Relaxed point defects in Zn2AlO2N (Cmc21)

Each is one defect in a periodic cell, named by the atoms that it adds and removes. Nearby atoms may have rearranged, and its site needn't be the most stable one. Unless it was free, the lattice is the bulk crystal's, which may come from another functional.

Al in place of one O atom (Al13N12O23Zn24, charge +2, atomic moments summing to 0.6 μB), loosely relaxed in r2SCAN:
72
Lattice="-9.4628 0 0 -4.7314 8.2959 0 0 0 -10.3382" pbc="T T T"
O -6.32 1.718 -10.25
Zn -3.217 3.742 -10.321
Al -4.753 6.363 -10.302
Zn -10.97 6.469 -10.295
Zn -7.972 6.482 -10.304
O -3.278 1.774 -9.827
O -10.906 4.505 -9.778
O -7.989 4.519 -9.771
O -6.208 7.305 -9.779
O -12.749 7.28 -9.747
N -9.375 1.892 -9.573
N -4.743 4.686 -9.557
N -9.473 7.505 -9.597
Zn -7.475 1.65 -8.679
Zn -3.273 1.845 -7.82
Al -9.472 7.436 -7.768
Al -9.698 1.932 -7.726
Zn -7.922 4.543 -7.734
Zn -10.977 4.645 -7.746
Al -4.671 4.694 -7.724
Zn -6.261 7.291 -7.745
Zn -12.707 7.517 -7.63
O -1.587 0.952 -7.211
O -3.229 3.749 -7.195
O -8.019 6.488 -7.213
O -10.955 6.559 -7.211
N -4.695 0.828 -6.99
N -9.482 3.588 -7.028
O -6.09 3.8 -7.016
N -4.712 6.377 -7.012
Al -6.074 2.012 -6.879
Zn -8.077 0.857 -5.213
Zn -1.564 0.923 -5.16
Al -9.486 3.652 -5.186
Zn -3.2 3.729 -5.151
Al -4.726 6.41 -5.179
Zn -10.96 6.47 -5.182
Zn -7.952 6.482 -5.179
Al -4.658 0.816 -5.118
O -6.241 1.818 -5.055
Zn -6.261 3.891 -4.896
O -3.268 1.793 -4.59
O -10.927 4.55 -4.608
O -8.045 4.555 -4.585
O -12.71 7.285 -4.626
O -6.202 7.296 -4.617
N -9.504 1.949 -4.514
N -4.655 4.758 -4.383
N -9.463 7.448 -4.425
Al -9.489 1.872 -2.686
Zn -3.181 1.809 -2.563
Zn -10.96 4.542 -2.566
Al -4.692 4.656 -2.555
Zn -12.658 7.201 -2.639
Zn -6.24 7.293 -2.57
Al -9.449 7.363 -2.595
Zn -7.986 4.565 -2.53
O -8.009 0.923 -2.262
Zn -6.242 1.803 -2.287
O -6.194 3.757 -2.078
O -1.434 0.953 -2.027
O -3.246 3.731 -2.004
O -10.913 6.478 -2.001
O -7.987 6.48 -2.007
N -4.673 0.765 -1.92
N -9.462 3.502 -1.845
N -4.722 6.334 -1.801
Zn -8.206 0.663 -0.381
Al -4.732 0.844 -0.078
Zn -1.539 0.923 -0.005
Al -9.444 3.621 -0.017
Zn -6.229 3.745 -0.009

Al in place of one O atom (Al13N12O23Zn24, charge +4, atomic moments summing to 0.5 μB), loosely relaxed in r2SCAN:
72
Lattice="-9.4628 0 0 -4.7314 8.2959 0 0 0 -10.3382" pbc="T T T"
Zn -7.943 1.049 -10.296
Zn -3.265 3.711 -10.307
O -12.736 7.328 -9.99
O -6.232 7.331 -9.853
O -6.187 1.818 -9.822
O -3.305 1.765 -9.765
O -10.947 4.538 -9.804
O -8.001 4.581 -9.805
N -9.447 7.496 -9.785
N -9.491 1.959 -9.6
N -4.754 4.746 -9.645
Zn -12.798 7.235 -8.05
Al -9.382 7.358 -8.005
Zn -3.358 1.768 -7.76
Zn -6.3 1.872 -7.832
Al -9.733 1.993 -7.823
Zn -11.056 4.542 -7.761
Zn -7.982 4.561 -7.789
Al -4.783 4.643 -7.824
Zn -6.278 7.332 -7.836
O -10.938 6.549 -7.389
O -8.012 6.519 -7.27
O -1.591 0.978 -7.219
O -6.234 3.741 -7.221
O -3.34 3.694 -7.245
N -4.749 6.362 -7.134
N -4.984 0.653 -6.962
N -9.51 3.595 -7.023
Al -10.934 7.68 -6.04
Al -4.701 6.5 -5.314
Zn -1.466 0.985 -5.19
Al -9.469 3.679 -5.185
Zn -3.245 3.746 -5.222
Zn -6.229 3.911 -5.19
Zn -8.003 6.552 -5.236
Al -4.676 1.031 -5.103
O -12.499 7.434 -5.086
Zn -7.899 1.196 -4.987
O -8.027 4.632 -4.682
O -6.193 7.351 -4.73
O -3.203 1.816 -4.648
O -6.145 1.936 -4.647
N -9.685 7.517 -4.57
O -10.967 4.413 -4.53
N -4.652 4.857 -4.495
N -9.471 2 -4.428
Zn -11.241 6.209 -4.11
Al -4.739 4.704 -2.659
Zn -6.246 7.382 -2.688
Zn -3.185 1.83 -2.58
Al -9.452 1.903 -2.581
Zn -6.224 1.933 -2.564
Zn -7.974 4.612 -2.645
Al -9.46 7.49 -2.643
Zn -11.016 4.31 -2.416
O -8.01 6.568 -2.199
O -1.457 1.007 -2.051
O -6.216 3.835 -2.099
O -10.945 6.519 -2.149
Zn -12.725 7.455 -2.145
O -7.951 1.06 -2.043
O -3.336 3.748 -2.026
N -4.741 0.865 -1.947
N -4.782 6.373 -1.917
N -9.394 3.57 -1.828
Zn -7.926 6.481 -0.15
Al -4.74 0.909 -0.109
Zn -6.26 3.78 -0.063
Al -4.81 6.397 -0.081
Zn -1.541 0.959 -0.027
Al -9.446 3.663 -0.002
Zn -10.954 6.431 -0.024

Al in place of one N atom (Al13N11O24Zn24, charge +2), loosely relaxed in r2SCAN:
72
Lattice="-9.4628 0 0 -4.7314 8.2959 0 0 0 -10.3382" pbc="T T T"
Zn -1.086 1.04 -10.196
O -3.375 2.086 -10.057
O -6.231 1.814 -9.834
O -10.987 4.284 -9.803
O -8.028 4.573 -9.798
O -12.724 7.389 -9.843
O -6.156 7.412 -9.798
N -4.779 4.803 -9.661
N -9.446 7.558 -9.617
Al -2.303 2.894 -8.919
Zn -6.232 1.786 -7.809
Zn -7.934 4.516 -7.768
Al -4.71 4.619 -7.84
Zn -6.235 7.173 -7.766
Zn -12.726 7.361 -7.81
Al -9.462 7.426 -7.788
Al -9.628 1.781 -7.632
O -3.159 3.683 -7.481
O -8.034 1.005 -7.313
O -6.168 3.717 -7.282
Zn -10.869 4.738 -7.318
Zn -3.042 1.412 -7.162
O -8.028 6.467 -7.236
O -10.954 6.605 -7.198
N -4.674 6.266 -7.064
N -4.789 0.775 -6.977
N -9.439 3.507 -7.035
O -1.307 0.65 -6.847
Zn -6.248 3.692 -5.253
Zn -7.952 0.951 -5.21
Al -9.415 3.599 -5.173
Al -4.729 6.386 -5.237
Zn -7.952 6.473 -5.178
Al -4.776 0.84 -5.124
Zn -10.994 6.565 -5.116
Zn -3.202 3.667 -5.021
Zn -1.429 0.831 -4.868
O -10.911 4.551 -4.754
O -3.244 1.725 -4.67
O -7.975 4.532 -4.669
O -6.22 1.778 -4.648
N -4.742 4.691 -4.56
O -12.753 7.316 -4.649
O -6.197 7.196 -4.547
N -9.414 1.954 -4.397
N -9.443 7.455 -4.412
Zn -10.918 4.604 -2.669
Al -4.775 4.677 -2.745
Zn -6.222 1.81 -2.611
Al -9.4 1.884 -2.572
Zn -7.912 4.591 -2.643
Zn -12.673 7.353 -2.597
Al -9.444 7.398 -2.582
Zn -3.161 1.739 -2.508
Zn -6.227 7.325 -2.513
O -3.244 3.762 -2.326
O -7.94 0.972 -2.059
O -6.178 3.758 -2.081
O -10.919 6.489 -2.022
O -7.978 6.502 -2.017
N -4.73 0.797 -1.89
O -1.393 0.994 -1.941
N -9.438 3.604 -1.92
N -4.691 6.304 -1.889
Zn -3.5 3.994 -0.464
Al -4.736 0.953 -0.061
Al -9.4 3.663 -0.121
Al -4.728 6.48 -0.06
Zn -8.025 1.119 -0.011
Zn -6.27 3.754 -0.037
Zn -10.98 6.62 -0.018
Zn -7.931 6.571 -0.004

Al in place of one N atom (Al13N11O24Zn24, charge +4), loosely relaxed in r2SCAN:
72
Lattice="-9.4628 0 0 -4.7314 8.2959 0 0 0 -10.3382" pbc="T T T"
Al -4.736 0.895 -10.32
Zn -11.096 6.714 -10.183
Zn -7.823 6.759 -10.206
O -10.747 4.444 -9.957
O -8.192 4.431 -9.956
O -6.279 1.77 -9.812
O -3.188 1.762 -9.815
O -12.804 7.433 -9.779
O -6.107 7.44 -9.783
N -4.729 4.718 -9.619
N -9.463 7.49 -9.562
Al -9.47 3.299 -9.299
Zn -6.231 1.736 -7.769
Zn -3.237 1.733 -7.774
Al -4.732 4.614 -7.788
Zn -12.735 7.312 -7.725
Zn -6.192 7.312 -7.73
Al -9.461 7.416 -7.728
Zn -11.117 4.632 -7.586
Zn -7.813 4.635 -7.606
N -9.465 3.498 -7.362
O -6.184 3.68 -7.246
O -3.283 3.673 -7.248
O -10.94 6.509 -7.219
O -7.983 6.508 -7.223
O -7.939 0.899 -7.129
O -1.523 0.901 -7.135
N -4.734 0.781 -6.973
N -4.734 6.276 -6.987
Al -9.462 1.696 -6.862
Al -9.461 3.7 -5.302
Zn -6.145 3.635 -5.223
Zn -3.312 3.631 -5.22
Zn -10.97 6.517 -5.177
Zn -7.949 6.518 -5.18
Al -4.73 0.832 -5.135
Al -4.731 6.34 -5.144
Zn -7.771 0.812 -5.029
Zn -1.684 0.817 -5.035
O -10.968 4.523 -4.897
O -7.954 4.524 -4.898
N -9.457 1.897 -4.813
O -6.164 1.758 -4.552
O -3.294 1.752 -4.55
O -12.719 7.228 -4.531
O -6.202 7.235 -4.537
N -4.727 4.667 -4.412
N -9.458 7.432 -4.373
Zn -11.163 4.384 -2.905
Zn -7.766 4.384 -2.91
Al -9.461 1.874 -2.793
Al -4.732 4.585 -2.583
Zn -6.208 1.725 -2.51
Zn -3.259 1.721 -2.509
Zn -12.719 7.29 -2.516
Al -9.465 7.314 -2.542
Zn -6.204 7.298 -2.519
N -9.464 3.621 -2.264
O -8.041 0.968 -2.114
O -1.421 0.974 -2.114
O -6.189 3.674 -2.038
O -3.277 3.669 -2.039
N -4.735 0.685 -1.799
O -10.769 6.211 -1.828
O -8.159 6.206 -1.829
N -4.735 6.268 -1.827
Al -9.46 4.933 -0.989
Zn -8.133 1.109 -0.006
Zn -1.316 1.121 -0.007
Zn -6.262 3.736 -0.016
Zn -3.202 3.726 -0.016
Al -4.729 6.408 -0.004

Al in place of one N atom (Al13N11O24Zn24, charge +6), loosely relaxed in r2SCAN:
72
Lattice="-9.4628 0 0 -4.7314 8.2959 0 0 0 -10.3382" pbc="T T T"
Al -4.733 0.855 -10.28
Zn -6.231 3.723 -10.332
Zn -3.224 3.713 -10.329
O -10.743 4.448 -10.262
O -8.19 4.444 -10.273
Al -4.729 6.386 -10.31
Zn -7.853 6.55 -10.165
Zn -11.069 6.545 -10.147
O -6.235 1.78 -9.782
O -3.227 1.768 -9.781
O -12.774 7.37 -9.755
O -6.146 7.372 -9.759
N -4.725 4.702 -9.598
N -9.459 7.427 -9.57
Al -9.463 3.927 -9.21
Al -4.73 4.619 -7.767
Zn -3.221 1.748 -7.731
Zn -6.243 1.752 -7.73
Zn -12.727 7.341 -7.678
Zn -6.2 7.339 -7.68
Al -9.46 7.399 -7.722
N -9.465 3.539 -7.504
O -7.971 0.957 -7.151
O -1.488 0.958 -7.159
O -6.156 3.671 -7.19
O -3.305 3.665 -7.195
O -10.943 6.509 -7.2
O -7.978 6.504 -7.206
Zn -11.094 4.582 -7.099
Zn -7.835 4.577 -7.097
N -4.734 0.776 -7.003
N -4.732 6.286 -6.987
Al -9.461 1.829 -6.826
Al -4.731 0.833 -5.176
Zn -6.077 3.606 -5.19
Zn -3.378 3.601 -5.192
Al -4.728 6.351 -5.158
Zn -10.967 6.589 -5.173
Zn -7.952 6.587 -5.176
Zn -7.771 0.813 -5.091
Zn -1.685 0.816 -5.097
O -10.995 4.548 -4.925
O -7.93 4.546 -4.926
N -9.458 1.875 -4.809
O -6.165 1.747 -4.568
O -3.295 1.741 -4.568
Al -9.463 3.713 -4.581
O -6.197 7.249 -4.552
O -12.725 7.245 -4.541
N -4.723 4.7 -4.359
N -9.458 7.466 -4.379
Zn -11.37 4.526 -2.931
Zn -7.561 4.528 -2.929
Al -9.463 1.81 -2.823
N -9.466 3.678 -2.655
Zn -6.163 1.741 -2.576
Zn -3.307 1.736 -2.577
Zn -12.73 7.252 -2.572
Zn -6.196 7.252 -2.582
Al -9.466 7.355 -2.568
Al -4.731 4.591 -2.537
O -8.034 0.97 -2.115
O -1.431 0.971 -2.12
O -6.163 3.646 -2.011
O -3.303 3.639 -2.01
O -10.78 6.229 -1.917
O -8.155 6.222 -1.925
N -4.737 0.695 -1.768
N -4.736 6.282 -1.798
Al -9.469 4.906 -1.274
Zn -7.647 0.773 -0.225
Zn -1.811 0.772 -0.228

Al in place of one N atom (Al13N11O24Zn24, charge -2), loosely relaxed in r2SCAN:
72
Lattice="-9.4628 0 0 -4.7314 8.2959 0 0 0 -10.3382" pbc="T T T"
Al -4.769 0.917 -10.281
Zn -6.258 3.693 -10.294
Zn -8.024 6.457 -10.292
Al -4.674 6.204 -10.25
Zn -8.331 1.24 -10.117
O -6.272 1.765 -9.762
O -8.035 4.492 -9.826
O -10.82 4.875 -9.795
O -12.781 7.271 -9.755
Al -1.574 1.741 -9.725
O -6.23 6.831 -9.683
O -3.388 1.771 -9.556
N -4.604 4.519 -9.613
N -9.459 7.542 -9.571
Zn -10.938 4.594 -7.806
Zn -7.935 4.59 -7.812
Al -4.677 4.606 -7.776
Zn -12.687 7.37 -7.76
Zn -6.214 7.364 -7.757
Zn -6.278 1.809 -7.746
Al -9.544 1.878 -7.663
Al -9.473 7.452 -7.748
Zn -3.213 1.806 -7.536
O -6.174 3.762 -7.203
O -10.928 6.546 -7.175
O -8.014 6.529 -7.216
O -8.015 0.996 -7.145
O -3.219 3.772 -7.129
N -4.699 6.298 -7.061
N -4.786 0.818 -6.956
N -9.428 3.622 -7.026
O -1.489 0.922 -6.932
Al -9.43 3.733 -5.209
Zn -6.236 3.784 -5.157
Al -4.708 6.415 -5.247
Zn -10.963 6.567 -5.157
Zn -8.003 6.557 -5.217
Al -4.742 0.947 -5.134
Zn -7.912 1.01 -5.127
Zn -3.203 3.795 -5.112
Zn -1.497 1.013 -4.94
O -6.2 7.265 -4.732
O -6.18 1.865 -4.573
O -3.309 1.874 -4.581
O -10.903 4.63 -4.642
O -7.974 4.643 -4.641
O -12.746 7.34 -4.63
N -9.376 2.081 -4.486
N -4.733 4.789 -4.402
N -9.459 7.562 -4.395
Zn -6.349 7.144 -2.804
Al -9.444 1.946 -2.667
O -1.463 0.876 -2.617
Zn -7.952 4.572 -2.594
Zn -10.972 4.654 -2.599
Al -4.738 4.708 -2.571
Zn -12.714 7.391 -2.584
Al -9.473 7.489 -2.566
Zn -6.249 1.838 -2.509
Zn -3.188 1.844 -2.499
O -7.994 1.011 -2.156
O -3.26 3.832 -2.067
O -10.958 6.601 -2.058
O -6.188 3.803 -2.017
O -8.048 6.521 -2.03
N -9.483 3.629 -1.917
N -4.714 0.864 -1.788
N -4.784 6.417 -1.789
Zn -0.87 0.077 -0.771
Al -9.576 3.681 -0.062
Zn -2.982 3.728 -0.014
Zn -11.011 6.71 -0.02

Al in place of one N atom (Al13N11O24Zn24, charge +3, atomic moments summing to 0.5 μB), relaxed in r2SCAN:
72
Lattice="-9.4628 0 0 -4.7314 8.2959 0 0 0 -10.3382" pbc="T T T"
Zn -1.182 1.011 -10.297
O -3.244 1.981 -9.97
O -6.209 1.813 -9.829
O -10.998 4.356 -9.836
O -8.025 4.557 -9.793
O -12.732 7.379 -9.838
O -6.161 7.401 -9.805
N -4.747 4.769 -9.661
N -9.446 7.54 -9.605
Al -2.238 2.98 -8.93
Zn -6.235 1.795 -7.806
Zn -7.916 4.547 -7.761
Al -4.711 4.615 -7.834
Zn -6.247 7.206 -7.769
Zn -12.72 7.346 -7.807
Al -9.461 7.431 -7.775
Al -9.538 1.808 -7.663
O -3.139 3.637 -7.497
O -8.017 0.986 -7.297
O -6.166 3.718 -7.273
Zn -10.855 4.76 -7.25
O -8.025 6.48 -7.225
O -10.96 6.611 -7.183
N -9.437 3.52 -7.052
N -4.69 6.276 -7.074
N -4.836 0.767 -6.955
O -1.407 0.801 -7.038
Zn -3.162 1.57 -7.036
Zn -7.926 0.937 -5.185
Al -9.405 3.593 -5.175
Zn -6.249 3.685 -5.24
Al -4.728 6.384 -5.244
Zn -7.964 6.472 -5.175
Al -4.806 0.825 -5.105
Zn -10.995 6.571 -5.099
Zn -1.418 0.832 -4.971
Zn -3.194 3.684 -4.928
O -10.899 4.546 -4.753
O -3.244 1.722 -4.712
O -7.975 4.529 -4.667
O -6.223 1.782 -4.604
N -4.752 4.697 -4.554
O -6.198 7.223 -4.603
O -12.754 7.306 -4.638
N -9.419 1.936 -4.431
N -9.445 7.451 -4.389
Zn -10.909 4.608 -2.657
Al -4.791 4.674 -2.738
Zn -3.162 1.717 -2.558
Zn -6.22 1.803 -2.573
Al -9.406 1.868 -2.604
Zn -7.914 4.583 -2.641
Zn -12.678 7.334 -2.589
Zn -6.233 7.307 -2.56
Al -9.442 7.397 -2.561
O -3.247 3.742 -2.339
O -6.185 3.752 -2.068
O -7.959 0.967 -2.033
O -1.399 0.976 -1.987
O -10.919 6.486 -2.012
O -7.975 6.491 -2.015
N -4.71 0.803 -1.862
N -9.438 3.575 -1.918
N -4.705 6.298 -1.886
Zn -3.506 3.952 -0.485
Al -9.418 3.717 -0.13
Al -4.733 6.461 -0.057
Al -4.707 0.933 -0.03
Zn -7.983 1.049 -0.014
Zn -6.269 3.754 -0.035
Zn -10.981 6.606 -0.008
Zn -7.93 6.567 -0.006

Al in place of one N atom (Al13N11O24Zn24, charge +5, atomic moments summing to 0.5 μB), loosely relaxed in r2SCAN:
72
Lattice="-9.4628 0 0 -4.7314 8.2959 0 0 0 -10.3382" pbc="T T T"
Al -4.734 0.853 -10.303
Zn -6.251 3.724 -10.333
Zn -3.213 3.712 -10.333
O -10.738 4.428 -10.266
O -8.199 4.426 -10.273
Al -4.73 6.391 -10.312
Zn -11.072 6.557 -10.129
Zn -7.851 6.568 -10.134
O -6.251 1.769 -9.796
O -3.213 1.758 -9.793
O -12.777 7.382 -9.76
O -6.14 7.385 -9.76
N -4.728 4.701 -9.603
N -9.463 7.44 -9.573
Al -9.466 3.539 -9.387
Al -4.729 4.62 -7.768
Zn -3.224 1.749 -7.745
Zn -6.241 1.754 -7.746
Zn -12.73 7.334 -7.684
Zn -6.196 7.332 -7.685
Al -9.462 7.4 -7.731
N -9.464 3.489 -7.595
O -6.171 3.683 -7.204
O -3.29 3.677 -7.21
Zn -11.044 4.571 -7.224
Zn -7.884 4.571 -7.222
O -10.944 6.505 -7.207
O -7.979 6.505 -7.209
O -7.962 0.942 -7.124
O -1.497 0.942 -7.13
N -4.735 0.778 -6.997
N -4.732 6.285 -6.973
Al -9.461 1.822 -6.829
Al -4.731 0.837 -5.166
Zn -6.095 3.615 -5.203
Zn -3.357 3.611 -5.204
Zn -10.972 6.57 -5.184
Zn -7.944 6.571 -5.184
Zn -7.771 0.813 -5.061
Zn -1.685 0.815 -5.064
Al -4.729 6.355 -5.138
O -10.989 4.541 -4.945
O -7.933 4.54 -4.947
N -9.458 1.877 -4.8
O -3.296 1.747 -4.555
O -6.163 1.753 -4.555
Al -9.462 3.714 -4.584
O -12.72 7.24 -4.517
O -6.199 7.245 -4.52
N -4.724 4.691 -4.372
N -9.458 7.455 -4.39
Zn -11.362 4.53 -2.93
Zn -7.569 4.535 -2.928
Al -9.462 1.823 -2.798
N -9.466 3.699 -2.655
Al -9.464 7.359 -2.574
Zn -6.185 1.732 -2.539
Zn -3.282 1.729 -2.54
Al -4.732 4.593 -2.548
Zn -12.715 7.277 -2.522
Zn -6.212 7.284 -2.523
O -8.036 0.981 -2.098
O -1.427 0.986 -2.098
O -3.304 3.647 -2.021
O -6.164 3.653 -2.02
O -10.778 6.234 -1.922
O -8.153 6.231 -1.923
N -4.735 0.697 -1.788
N -4.736 6.28 -1.802
Al -9.467 4.925 -1.243
Zn -7.906 0.939 -0.091
Zn -1.552 0.941 -0.09

Al in place of one Zn atom (Al13N12O24Zn23, charge +1), relaxed in r2SCAN:
72
Lattice="-9.4628 0 0 -4.7314 8.2959 0 0 0 -10.3382" pbc="T T T"
O -6.339 1.695 -9.879
O -12.741 7.489 -9.873
O -3.296 1.794 -9.803
O -10.918 4.53 -9.797
O -7.987 4.553 -9.796
O -6.199 7.342 -9.801
N -9.349 1.904 -9.661
N -4.715 4.759 -9.62
N -9.468 7.49 -9.613
Al -9.445 1.869 -7.788
Al -4.722 4.654 -7.779
Al -9.463 7.408 -7.776
Zn -6.241 1.803 -7.731
Zn -3.227 1.796 -7.745
Zn -10.971 4.545 -7.741
Zn -7.955 4.566 -7.747
Zn -12.674 7.323 -7.733
Zn -6.248 7.325 -7.748
O -7.984 0.965 -7.228
O -1.456 0.983 -7.243
O -6.191 3.738 -7.237
O -3.266 3.736 -7.224
O -10.932 6.497 -7.229
O -7.998 6.503 -7.222
N -4.741 0.798 -7.036
N -9.456 3.542 -7.038
N -4.726 6.338 -7.037
Al -4.724 0.878 -5.193
Zn -7.936 0.962 -5.178
Zn -1.488 0.975 -5.176
Al -9.45 3.629 -5.191
Zn -6.231 3.746 -5.18
Zn -3.22 3.733 -5.176
Al -4.726 6.417 -5.193
Zn -10.956 6.485 -5.177
Zn -7.947 6.501 -5.175
O -6.191 1.794 -4.628
O -3.254 1.784 -4.64
O -10.917 4.541 -4.643
O -7.991 4.551 -4.641
O -12.717 7.321 -4.621
O -6.191 7.328 -4.643
N -9.429 1.949 -4.416
N -4.724 4.736 -4.448
N -9.458 7.493 -4.448
Zn -6.221 1.82 -2.603
Zn -3.231 1.792 -2.596
Al -9.472 1.884 -2.58
Zn -10.974 4.548 -2.601
Zn -7.964 4.565 -2.601
Al -4.73 4.653 -2.612
Zn -12.68 7.302 -2.597
Zn -6.252 7.327 -2.6
Al -9.463 7.409 -2.613
O -3.269 3.738 -2.052
O -8 6.503 -2.05
O -1.473 0.978 -2.035
O -6.2 3.746 -2.043
O -10.932 6.501 -2.044
N -4.746 0.797 -1.865
O -8.014 0.985 -1.851
N -9.465 3.567 -1.853
N -4.737 6.339 -1.863
Al -4.745 0.863 -0.034
Al -7.931 0.95 -0.021
Zn -1.526 0.983 -0.002
Al -9.443 3.645 -0.022
Zn -3.224 3.741 -0.019
Zn -6.235 3.77 -0.017
Al -4.742 6.444 -0.033
Zn -10.94 6.466 -0.019
Zn -7.949 6.505 -0.01

O in place of one N atom (Al24N23O49Zn48, charge +1), relaxed in r2SCAN:
144
Lattice="9.4628 5.5306 -5.1691 9.4628 -5.5306 5.1691 0 -11.0612 -5.1691" pbc="T T T"
Al 9.463 -3.636 -7.756
Zn 7.95 -6.52 -7.742
Zn 10.976 -6.52 -7.744
O 8.002 -4.547 -7.283
O 10.924 -4.547 -7.283
O 6.194 -7.322 -7.22
O 12.733 -7.321 -7.221
N 9.463 -1.955 -7.068
N 9.463 -7.499 -7.028
Al 4.731 -10.173 -5.19
Al 14.194 -10.173 -5.191
Zn 1.598 -10.144 -5.216
Zn 7.956 -10.094 -5.176
Zn 10.97 -10.093 -5.175
Zn 17.327 -10.144 -5.217
Al 9.462 -7.415 -5.19
Zn 3.244 -7.312 -5.189
Zn 6.241 -7.327 -5.171
Zn 12.685 -7.326 -5.173
Zn 15.683 -7.31 -5.188
Al 4.732 -4.646 -5.191
Zn 7.949 -4.563 -5.187
Zn 10.977 -4.563 -5.187
Al 14.193 -4.646 -5.191
Al 9.462 -1.88 -5.214
Zn 6.233 -1.791 -5.167
Zn 12.693 -1.791 -5.168
Zn 7.954 0.974 -5.171
Zn 10.973 0.974 -5.169
Al 9.463 3.648 -5.197
O 8.001 -0.974 -4.654
O 10.924 -0.975 -4.655
O 3.246 -9.258 -4.631
O 6.193 -9.269 -4.634
O 12.733 -9.268 -4.633
O 15.679 -9.259 -4.632
O 7.997 -6.499 -4.645
O 10.928 -6.5 -4.647
O 6.202 -3.739 -4.646
O 12.724 -3.738 -4.646
N 9.463 -3.566 -4.479
N 9.463 -9.097 -4.444
N 4.736 -6.327 -4.443
N 14.189 -6.327 -4.444
N 9.463 1.974 -4.445
Zn 7.961 -12.038 -2.593
Zn 10.966 -12.039 -2.595
Al 4.733 -11.94 -2.611
Al 14.195 -11.94 -2.611
Zn 6.249 -9.267 -2.587
Zn 12.677 -9.266 -2.586
Zn 3.247 -9.249 -2.574
Al 9.464 -9.185 -2.607
Zn 15.679 -9.25 -2.575
Zn 1.53 -6.476 -2.571
Zn 7.958 -6.502 -2.594
Zn 10.967 -6.501 -2.596
Zn 17.396 -6.476 -2.57
Al 4.741 -6.408 -2.606
Al 14.187 -6.408 -2.607
Zn 3.233 -3.732 -2.586
Zn 6.243 -3.732 -2.595
Zn 12.683 -3.733 -2.594
Zn 15.694 -3.732 -2.587
Al 9.464 -3.646 -2.633
Zn 7.953 -0.972 -2.6
Zn 10.972 -0.972 -2.601
Al 4.73 -0.877 -2.606
Al 14.199 -0.877 -2.606
Zn 6.236 1.791 -2.586
Zn 12.689 1.791 -2.585
Al 9.464 1.88 -2.608
O 6.201 -12.852 -2.055
O 12.727 -12.852 -2.056
O 6.201 -7.324 -2.051
O 12.725 -7.323 -2.052
O 8.003 -4.555 -2.067
O 10.924 -4.556 -2.067
O 6.195 -1.787 -2.053
O 12.732 -1.786 -2.055
O 7.997 0.972 -2.054
O 10.93 0.97 -2.053
O 8.003 -10.102 -2.045
O 10.924 -10.103 -2.044
O 3.272 -7.314 -2.048
O 15.655 -7.316 -2.047
O 1.468 -4.547 -2.047
O 17.459 -4.546 -2.049
O 3.264 -1.786 -2.047
O 15.664 -1.788 -2.045
N 4.738 -10.261 -1.859
N 14.189 -10.261 -1.859
N 9.464 -7.501 -1.865
N 4.738 -4.727 -1.859
N 14.189 -4.727 -1.86
N 9.463 -1.968 -1.874
N 4.721 0.806 -1.856
N 14.205 0.806 -1.856
N 9.464 -13.054 -1.834
Al 9.463 -12.908 -0.021
Zn 7.951 -10.09 -0.003
Zn 10.977 -10.091 -0.001
Al 9.463 -7.416 -0.028
Zn 6.239 -7.327 -0.007
Zn 12.687 -7.327 -0.008
Al 4.733 -4.647 -0.023
Zn 7.957 -4.562 -0.027
Zn 10.969 -4.561 -0.026
Al 14.191 -4.646 -0.023
Al 9.462 -1.885 -0.036
Zn 3.231 -1.802 -0.006
Zn 6.238 -1.791 -0.01
Zn 12.689 -1.791 -0.011
Zn 15.697 -1.802 -0.004
O 7.997 -12.066 0.547
O 10.93 -12.066 0.546
O 6.198 -9.274 0.536
O 12.728 -9.272 0.537
O 7.999 -6.503 0.53
O 10.927 -6.504 0.529
O 3.267 -3.735 0.537
O 6.203 -3.737 0.529
O 12.723 -3.736 0.53
O 15.659 -3.736 0.536
O 8 -0.978 0.538
O 10.925 -0.979 0.536
O 1.45 -0.949 0.539
O 17.477 -0.949 0.541
O 9.463 -14.592 0.739
N 9.464 -9.102 0.722
N 4.736 -6.327 0.726
N 14.19 -6.327 0.726
N 9.463 -3.568 0.719
N 4.727 -0.794 0.722
N 14.2 -0.794 0.722
Al 9.463 -3.651 2.546
Al 9.464 -9.175 2.559
Zn 7.952 -6.513 2.562
Zn 10.974 -6.513 2.56
Zn 6.233 -3.729 2.558
Zn 12.693 -3.729 2.56
O 8.009 -4.552 3.141
O 10.917 -4.553 3.142
N 9.463 -7.49 3.307
